Relaxed structures from a DFT study of N2O adsorbed on Ge(100)-(2×1), with one H on each dimer atom

They can include metastable forms and reference structures, such as a clean host or a free molecule. Learned potentials proposed many of the starting structures, and made any amorphous part.

A slab (Ge56H24N2O), relaxed in r2SCAN+rVV10 with the first 32 atoms held:
83
Lattice="11.3135 0 0 0 11.3135 0 0 0 28" pbc="T T F"
H 3.677 0.849 5.007
H 9.331 0.846 5
H 4.808 1.98 5.007
H 10.467 1.982 5
H 0.846 3.674 5
H 6.505 3.677 5.007
H 1.982 4.811 5
H 7.637 4.808 5.007
H 3.674 6.503 5
H 9.334 6.505 5.007
H 4.811 7.639 5
H 10.465 7.637 5.007
H 0.849 9.334 5.007
H 6.503 9.331 5
H 1.98 10.465 5.007
H 7.639 10.467 5
Ge 2.828 0 5.937
Ge 8.485 0 5.937
Ge 0 2.828 5.937
Ge 5.657 2.828 5.937
Ge 2.828 5.657 5.937
Ge 8.485 5.657 5.937
Ge 0 8.485 5.937
Ge 5.657 8.485 5.937
Ge 1.414 1.414 7.352
Ge 7.071 1.414 7.352
Ge 4.243 4.243 7.352
Ge 9.899 4.243 7.352
Ge 1.414 7.071 7.352
Ge 7.071 7.071 7.352
Ge 4.243 9.899 7.352
Ge 9.899 9.899 7.352
Ge 11.291 0.022 8.758
Ge 8.508 2.806 8.757
Ge 2.807 2.851 8.758
Ge 0.023 5.635 8.758
Ge 5.634 5.679 8.758
Ge 2.85 8.462 8.758
Ge 8.463 8.507 8.758
Ge 5.679 11.291 8.758
Ge 4.243 1.414 10.082
Ge 7.071 4.242 10.082
Ge 9.9 7.072 10.083
Ge 1.414 9.899 10.082
Ge 9.9 1.415 10.253
Ge 1.417 4.245 10.255
Ge 4.24 7.068 10.255
Ge 7.07 9.899 10.253
Ge 2.829 0 11.442
Ge 5.657 2.828 11.444
Ge 8.486 5.657 11.442
Ge 0.001 8.485 11.445
Ge 8.486 0 11.711
Ge 0.002 2.831 11.711
Ge 2.828 5.658 11.723
Ge 5.654 8.484 11.711
Ge 1.496 1.332 12.998
Ge 6.99 1.496 12.999
Ge 4.328 4.158 13.005
Ge 9.819 4.327 13
Ge 7.154 6.989 12.998
Ge 1.329 7.157 13.009
Ge 9.981 9.818 12.999
Ge 4.158 9.98 13.001
Ge 5.129 0.526 14.258
Ge 3.364 2.289 14.256
Ge 7.96 3.356 14.257
Ge 6.197 5.121 14.255
Ge 10.777 6.192 14.263
Ge 9.013 7.956 14.258
Ge 2.294 9.022 14.263
Ge 0.529 10.786 14.259
H 5.505 0.15 15.701
H 2.986 2.647 15.705
H 8.335 2.98 15.701
H 5.841 5.5 15.705
O 2.822 5.665 15.686
H 11.138 5.815 15.71
H 8.632 8.335 15.7
H 2.671 8.661 15.71
H 0.151 11.166 15.7
N 3.192 5.317 16.752
N 3.548 4.982 17.766

A slab (Ge56H24N2O), relaxed in r2SCAN+rVV10 with the first 32 atoms held:
83
Lattice="11.3135 0 0 0 11.3135 0 0 0 28" pbc="T T F"
H 3.677 0.849 5.007
H 9.331 0.846 5
H 4.808 1.98 5.007
H 10.467 1.982 5
H 0.846 3.674 5
H 6.505 3.677 5.007
H 1.982 4.811 5
H 7.637 4.808 5.007
H 3.674 6.503 5
H 9.334 6.505 5.007
H 4.811 7.639 5
H 10.465 7.637 5.007
H 0.849 9.334 5.007
H 6.503 9.331 5
H 1.98 10.465 5.007
H 7.639 10.467 5
Ge 2.828 0 5.937
Ge 8.485 0 5.937
Ge 0 2.828 5.937
Ge 5.657 2.828 5.937
Ge 2.828 5.657 5.937
Ge 8.485 5.657 5.937
Ge 0 8.485 5.937
Ge 5.657 8.485 5.937
Ge 1.414 1.414 7.352
Ge 7.071 1.414 7.352
Ge 4.243 4.243 7.352
Ge 9.899 4.243 7.352
Ge 1.414 7.071 7.352
Ge 7.071 7.071 7.352
Ge 4.243 9.899 7.352
Ge 9.899 9.899 7.352
Ge 11.291 0.022 8.758
Ge 8.508 2.806 8.758
Ge 2.806 2.851 8.758
Ge 0.023 5.635 8.758
Ge 5.634 5.679 8.758
Ge 2.85 8.463 8.758
Ge 8.462 8.507 8.757
Ge 5.679 11.291 8.757
Ge 4.242 1.414 10.081
Ge 7.071 4.242 10.082
Ge 9.899 7.071 10.082
Ge 1.413 9.899 10.082
Ge 9.9 1.415 10.254
Ge 1.416 4.245 10.255
Ge 4.24 7.068 10.255
Ge 7.07 9.899 10.253
Ge 2.828 0.001 11.443
Ge 5.656 2.828 11.443
Ge 8.485 5.657 11.443
Ge 11.312 8.485 11.443
Ge 8.485 0.001 11.711
Ge 0.001 2.83 11.713
Ge 2.827 5.657 11.722
Ge 5.654 8.483 11.711
Ge 1.498 1.333 13.002
Ge 6.989 1.495 12.998
Ge 4.326 4.155 13.005
Ge 9.817 4.327 13.001
Ge 7.152 6.989 12.999
Ge 1.326 7.155 13.005
Ge 9.98 9.818 12.999
Ge 4.159 9.982 12.999
Ge 5.128 0.527 14.258
Ge 3.364 2.291 14.264
Ge 7.957 3.356 14.257
Ge 6.193 5.12 14.255
Ge 10.774 6.193 14.263
Ge 9.011 7.958 14.258
Ge 2.291 9.022 14.255
Ge 0.527 10.787 14.258
O 2.822 5.649 15.645
H 5.507 0.148 15.7
H 2.99 2.655 15.711
H 8.332 2.98 15.701
H 5.835 5.496 15.705
H 11.138 5.819 15.71
H 8.632 8.337 15.7
H 2.668 8.663 15.705
H 0.151 11.162 15.702
N 3.18 5.994 16.717
N 3.525 6.325 17.735

A slab (Ge56H24N2O), relaxed in r2SCAN+rVV10 with the first 32 atoms held:
83
Lattice="11.3135 0 0 0 11.3135 0 0 0 28" pbc="T T F"
H 3.677 0.849 5.007
H 9.331 0.846 5
H 4.808 1.98 5.007
H 10.467 1.982 5
H 0.846 3.674 5
H 6.505 3.677 5.007
H 1.982 4.811 5
H 7.637 4.808 5.007
H 3.674 6.503 5
H 9.334 6.505 5.007
H 4.811 7.639 5
H 10.465 7.637 5.007
H 0.849 9.334 5.007
H 6.503 9.331 5
H 1.98 10.465 5.007
H 7.639 10.467 5
Ge 2.828 0 5.937
Ge 8.485 0 5.937
Ge 0 2.828 5.937
Ge 5.657 2.828 5.937
Ge 2.828 5.657 5.937
Ge 8.485 5.657 5.937
Ge 0 8.485 5.937
Ge 5.657 8.485 5.937
Ge 1.414 1.414 7.352
Ge 7.071 1.414 7.352
Ge 4.243 4.243 7.352
Ge 9.899 4.243 7.352
Ge 1.414 7.071 7.352
Ge 7.071 7.071 7.352
Ge 4.243 9.899 7.352
Ge 9.899 9.899 7.352
Ge 11.291 0.022 8.758
Ge 8.507 2.806 8.758
Ge 2.806 2.851 8.757
Ge 0.022 5.635 8.757
Ge 5.635 5.68 8.758
Ge 2.851 8.463 8.758
Ge 8.462 8.507 8.758
Ge 5.679 11.291 8.758
Ge 4.242 1.414 10.082
Ge 7.071 4.243 10.083
Ge 9.899 7.07 10.082
Ge 1.414 9.9 10.083
Ge 9.898 1.413 10.254
Ge 1.415 4.243 10.253
Ge 4.245 7.073 10.255
Ge 7.068 9.897 10.255
Ge 2.829 0 11.444
Ge 5.657 2.828 11.443
Ge 8.485 5.657 11.444
Ge -0.001 8.485 11.443
Ge 0 2.828 11.711
Ge 2.83 5.658 11.711
Ge 5.657 8.485 11.722
Ge 8.483 11.311 11.713
Ge 1.496 1.333 12.998
Ge 6.986 1.494 13.001
Ge 4.325 4.16 12.999
Ge 9.818 4.324 12.999
Ge 7.157 6.986 13.007
Ge 1.331 7.153 12.999
Ge 9.98 9.814 13.001
Ge 4.158 9.986 13.007
Ge 5.121 0.537 14.264
Ge 3.356 2.301 14.259
Ge 7.958 3.354 14.257
Ge 6.193 5.118 14.256
Ge 10.786 6.185 14.259
Ge 9.022 7.949 14.264
Ge 2.289 9.021 14.256
Ge 0.526 10.786 14.257
H 5.495 0.173 15.71
H 2.977 2.681 15.7
H 8.333 2.979 15.701
H 5.816 5.474 15.706
H 11.166 5.806 15.701
H 8.658 8.324 15.71
O 5.65 8.479 15.682
H 2.646 8.645 15.706
H 0.151 11.161 15.701
N 5.271 8.099 16.734
N 4.908 7.736 17.735

A slab (Ge56H24N2O), relaxed in r2SCAN+rVV10 with the first 32 atoms held:
83
Lattice="11.3135 0 0 0 11.3135 0 0 0 28" pbc="T T F"
H 3.677 0.849 5.007
H 9.331 0.846 5
H 4.808 1.98 5.007
H 10.467 1.982 5
H 0.846 3.674 5
H 6.505 3.677 5.007
H 1.982 4.811 5
H 7.637 4.808 5.007
H 3.674 6.503 5
H 9.334 6.505 5.007
H 4.811 7.639 5
H 10.465 7.637 5.007
H 0.849 9.334 5.007
H 6.503 9.331 5
H 1.98 10.465 5.007
H 7.639 10.467 5
Ge 2.828 0 5.937
Ge 8.485 0 5.937
Ge 0 2.828 5.937
Ge 5.657 2.828 5.937
Ge 2.828 5.657 5.937
Ge 8.485 5.657 5.937
Ge 0 8.485 5.937
Ge 5.657 8.485 5.937
Ge 1.414 1.414 7.352
Ge 7.071 1.414 7.352
Ge 4.243 4.243 7.352
Ge 9.899 4.243 7.352
Ge 1.414 7.071 7.352
Ge 7.071 7.071 7.352
Ge 4.243 9.899 7.352
Ge 9.899 9.899 7.352
Ge 11.29 0.023 8.757
Ge 2.819 2.846 8.763
Ge 8.511 2.802 8.76
Ge 0.012 5.638 8.755
Ge 5.63 5.681 8.758
Ge 2.85 8.465 8.757
Ge 8.466 8.497 8.753
Ge 5.674 11.304 8.761
Ge 4.267 1.436 10.12
Ge 7.068 4.239 10.078
Ge 9.89 7.063 10.098
Ge 1.416 9.905 10.081
Ge 1.403 4.237 10.228
Ge 7.068 9.892 10.224
Ge 9.902 1.411 10.26
Ge 4.237 7.07 10.255
Ge 2.829 0.01 11.444
Ge 0.003 8.484 11.441
Ge 5.699 2.852 11.506
Ge 8.462 5.641 11.457
Ge 0.009 2.836 11.71
Ge 2.799 5.649 11.686
Ge 5.652 8.505 11.696
Ge 8.483 11.28 11.688
Ge 1.51 1.344 13.009
Ge 7.01 1.429 13.017
Ge 4.284 4.181 12.998
Ge 9.819 4.332 12.993
Ge 7.171 7.036 12.985
Ge 1.329 7.151 12.997
Ge 9.993 9.818 12.996
Ge 4.157 9.992 12.997
Ge 5.126 0.516 14.289
Ge 3.373 2.299 14.286
Ge 5.852 5.499 14.331
Ge 10.784 6.189 14.264
Ge 9.035 7.966 14.27
Ge 2.299 9.014 14.253
Ge 0.538 10.789 14.257
Ge 8.318 2.983 14.361
N 6.96 4.151 15.138
H 9.156 2.354 15.476
H 5.19 6.17 15.54
H 5.49 0.1 15.718
H 2.984 2.679 15.721
H 11.16 5.802 15.703
H 8.636 8.341 15.706
H 2.679 8.634 15.693
H 0.152 11.155 15.699
N 6.325 3.627 16.178
O 6.741 2.536 16.552
